Relaxed surfaces of NaSnZnPS (R3m)

Miller indices refer to the conventional cell with roughly a = 3.9 Å, c = 26.8 Å. A slab's termination, or an adsorbate's site, needn't be the most stable one. Unless it was free, the lattice is the bulk crystal's, which may come from another functional.

A (0001) slab (4 Na, 4 P, 4 S, 4 Sn and 4 Zn atoms), relaxed in r2SCAN+rVV10 with the first 10 atoms held:
20
Lattice="3.8343 0 0 0 6.6412 0 0 0 32.6089" pbc="T T F"
P 1.917 1.107 12.406
P 0 4.427 12.406
Sn 0 0 13.675
Sn 1.917 3.321 13.675
Na 0 2.214 16.304
Na 1.917 5.534 16.304
S 1.917 1.107 18.059
S 0 4.427 18.059
Zn 0 0 18.978
Zn 1.917 3.321 18.978
Na 0 6.62 7.749
S 0 2.208 9.172
S 1.917 5.537 9.221
Zn 0 4.366 10.044
Zn 1.917 1.17 10.069
P 1.917 3.342 21.332
P 0 6.607 21.297
Sn 0 2.19 22.522
Sn 1.917 5.542 22.622
Na 1.917 1.154 24.788

A (11-20) slab (6 Na, 6 P, 6 S, 6 Sn and 6 Zn atoms), relaxed in r2SCAN+rVV10:
30
Lattice="6.6412 0 0 2.2137 8.8944 0 0 0 24.4057" pbc="T T F"
P 4.324 5.148 7.158
Na 0.108 0.09 7.399
S 2.282 1.718 7.493
Sn 6.465 6.325 7.64
Zn 4.106 3.005 7.915
S 5.569 1.822 9.33
Zn 1.183 2.624 9.299
P 7.808 4.951 9.285
Sn 3.348 6.321 9.266
Na 3.362 0.109 9.372
Na 0.046 0.037 11.218
P 4.452 5.047 11.23
Sn 6.682 6.296 11.215
S 2.263 1.78 11.29
Zn 4.463 2.717 11.281
S 5.583 1.78 13.115
Zn 1.143 2.717 13.125
Na 3.366 0.037 13.187
P 7.773 5.047 13.176
Sn 3.362 6.296 13.191
Na 0.042 0.109 15.033
S 2.249 1.822 15.075
Zn 4.503 2.624 15.107
P 4.487 4.951 15.121
Sn 6.668 6.321 15.14
Zn 0.786 3.005 16.49
Sn 3.144 6.325 16.766
S 5.602 1.718 16.913
Na 3.429 0.09 17.007
P 7.644 5.148 17.248

A (0001) slab (2 Na, 2 P, 2 S, 2 Sn and 2 Zn atoms), relaxed in r2SCAN+rVV10 with the first 4 atoms held:
10
Lattice="3.8343 0 0 -1.9171 3.3206 0 0 0 29.9798" pbc="T T F"
P 1.917 1.107 12.406
Sn 0 0 13.675
Na 0 2.214 16.304
S 1.917 1.107 18.059
Na 0 0 7.424
S 0 2.214 9.133
Zn 1.917 1.107 10.1
Zn 0 0 19.005
P 0 0 21.311
Sn 0 2.214 22.622

A (10-17) slab (12 Na, 12 P, 12 S, 12 Sn and 12 Zn atoms), relaxed in r2SCAN+rVV10 with the first 24 atoms held:
60
Lattice="7.6686 0 0 -1.9171 11.7959 0 0 0 29.8441" pbc="T T F"
P 1.917 3.088 12.418
P 5.751 3.088 12.418
Sn 0 4.772 12.419
Sn 3.834 4.772 12.419
S 1.917 11.713 13.712
S 5.751 11.713 13.712
Zn 1.917 1.337 13.943
Zn 5.751 1.337 13.943
Na 0 9.662 14.03
Na 3.834 9.662 14.03
P 0 5.269 14.921
P 3.834 5.269 14.921
Sn 1.917 6.953 14.923
Sn 5.751 6.953 14.923
S 1.917 2.098 16.216
S 5.751 2.098 16.216
Zn 0 3.518 16.447
Zn 3.834 3.518 16.447
Na 0 0.048 16.534
Na 3.834 0.048 16.534
P 1.917 7.45 17.425
P 5.751 7.45 17.425
Sn 0 9.134 17.426
Sn 3.834 9.134 17.426
Sn -1.278 11.362 7.67
P 1.21 11.311 8.074
S 2.03 7.5 8.724
S 5.97 7.696 8.664
Na 3.963 5.445 8.781
Na 0.099 5.56 8.903
Zn 0.315 9.12 9.019
Zn 3.96 8.546 9.232
P 3.62 0.781 9.822
P 0.006 0.902 9.805
Sn 5.652 2.487 9.794
Sn 1.862 2.66 9.874
S 3.87 9.657 11.251
S 0.03 9.562 11.353
Zn 5.826 11.041 11.44
Na 1.938 7.508 11.506
Na 5.859 7.521 11.476
Zn 1.896 11.003 11.492
S 3.844 4.246 18.717
S -0.009 4.218 18.759
Zn 1.913 5.624 18.854
Zn 5.751 5.632 18.857
Na 5.733 2.141 18.973
Na 1.954 2.191 18.972
Sn 1.854 11.379 19.757
P -0.012 9.67 19.939
P 3.815 9.736 20.021
Sn 5.775 11.359 19.962
Zn -0.025 7.599 20.872
Zn 3.825 7.641 20.901
S 5.722 6.345 21.21
S 1.912 6.369 21.195
Na 3.697 4.126 21.525
Na -0.001 4.374 21.629
P 3.283 1.25 21.658
Sn 0.882 1.311 22.097

A (10-14) slab (10 Na, 10 P, 10 S, 10 Sn and 10 Zn atoms), relaxed in r2SCAN+rVV10 with the first 10 atoms held:
50
Lattice="7.6686 0 0 3.8343 9.9355 0 0 0 27.7458" pbc="T T F"
P 3.834 4.419 13.355
P 7.669 4.419 13.355
Na 3.834 9.879 13.6
Na 7.669 9.879 13.6
Sn 1.917 2.79 13.781
Sn 5.751 2.79 13.781
S 5.751 7.815 13.809
S 9.586 7.815 13.809
Zn 3.834 6.499 14.39
Zn 7.669 6.499 14.39
P 3.673 7.503 7.022
P 7.83 7.503 7.022
Na 3.69 2.722 7.516
Na 7.813 2.722 7.516
Sn 9.586 5.781 7.808
S 1.917 0.768 7.934
S 5.751 0.957 7.952
Sn 5.751 6.825 8.02
Zn 3.768 9.487 8.349
Zn 7.735 9.487 8.349
P 5.751 5.878 10.363
P 9.586 5.946 10.384
Na 1.917 1.353 10.557
Na 5.751 1.395 10.598
Sn 3.782 4.27 10.76
Sn 7.721 4.27 10.76
S 3.834 9.268 10.866
S 7.669 9.268 10.866
Zn 5.751 7.997 11.412
Zn 9.586 8.013 11.399
P 5.751 2.948 16.374
P 1.917 2.973 16.383
Na 9.586 8.44 16.43
Na 5.751 8.494 16.518
S 3.84 6.422 16.803
S 7.663 6.422 16.803
Sn 3.831 1.306 16.878
Sn 7.671 1.306 16.878
Zn 5.751 5.095 17.252
Zn 9.586 5.113 17.284
Sn 9.586 9.881 19.276
P 3.783 1.473 19.522
P 7.72 1.473 19.522
Na 3.864 7.117 19.552
Na 7.639 7.117 19.552
Zn 3.84 3.728 19.725
Zn 7.663 3.728 19.725
S 5.751 4.999 19.714
S 9.586 5.004 19.74
Sn 1.917 0.014 20.413

A (0001) slab (6 Na, 6 P, 6 S, 6 Sn and 6 Zn atoms), relaxed in r2SCAN+rVV10 with the first 15 atoms held:
30
Lattice="6.6412 0 0 3.3206 5.7514 0 0 0 32.6089" pbc="T T F"
P 4.427 0 12.406
P 1.107 1.917 12.406
P 4.427 3.834 12.406
Sn 0 0 13.675
Sn 3.321 1.917 13.675
Sn 6.641 3.834 13.675
Na 2.214 0 16.304
Na 5.534 1.917 16.304
Na 2.214 3.834 16.304
S 4.427 0 18.059
S 1.107 1.917 18.059
S 4.427 3.834 18.059
Zn 0 0 18.978
Zn 3.321 1.917 18.978
Zn 6.641 3.834 18.978
Na 0 0 7.689
Na 3.321 1.917 7.689
S 5.536 1.919 9.155
S 8.853 3.834 9.155
S 5.536 5.75 9.155
Zn 4.429 0.002 10.093
Zn 1.108 1.916 10.093
Zn 4.426 3.835 10.093
P 6.637 0 21.292
P 3.323 1.914 21.292
P 6.643 3.838 21.292
Sn 2.193 0 22.585
Sn 5.544 1.935 22.585
Sn 2.224 3.817 22.585
Na 7.747 5.749 24.767
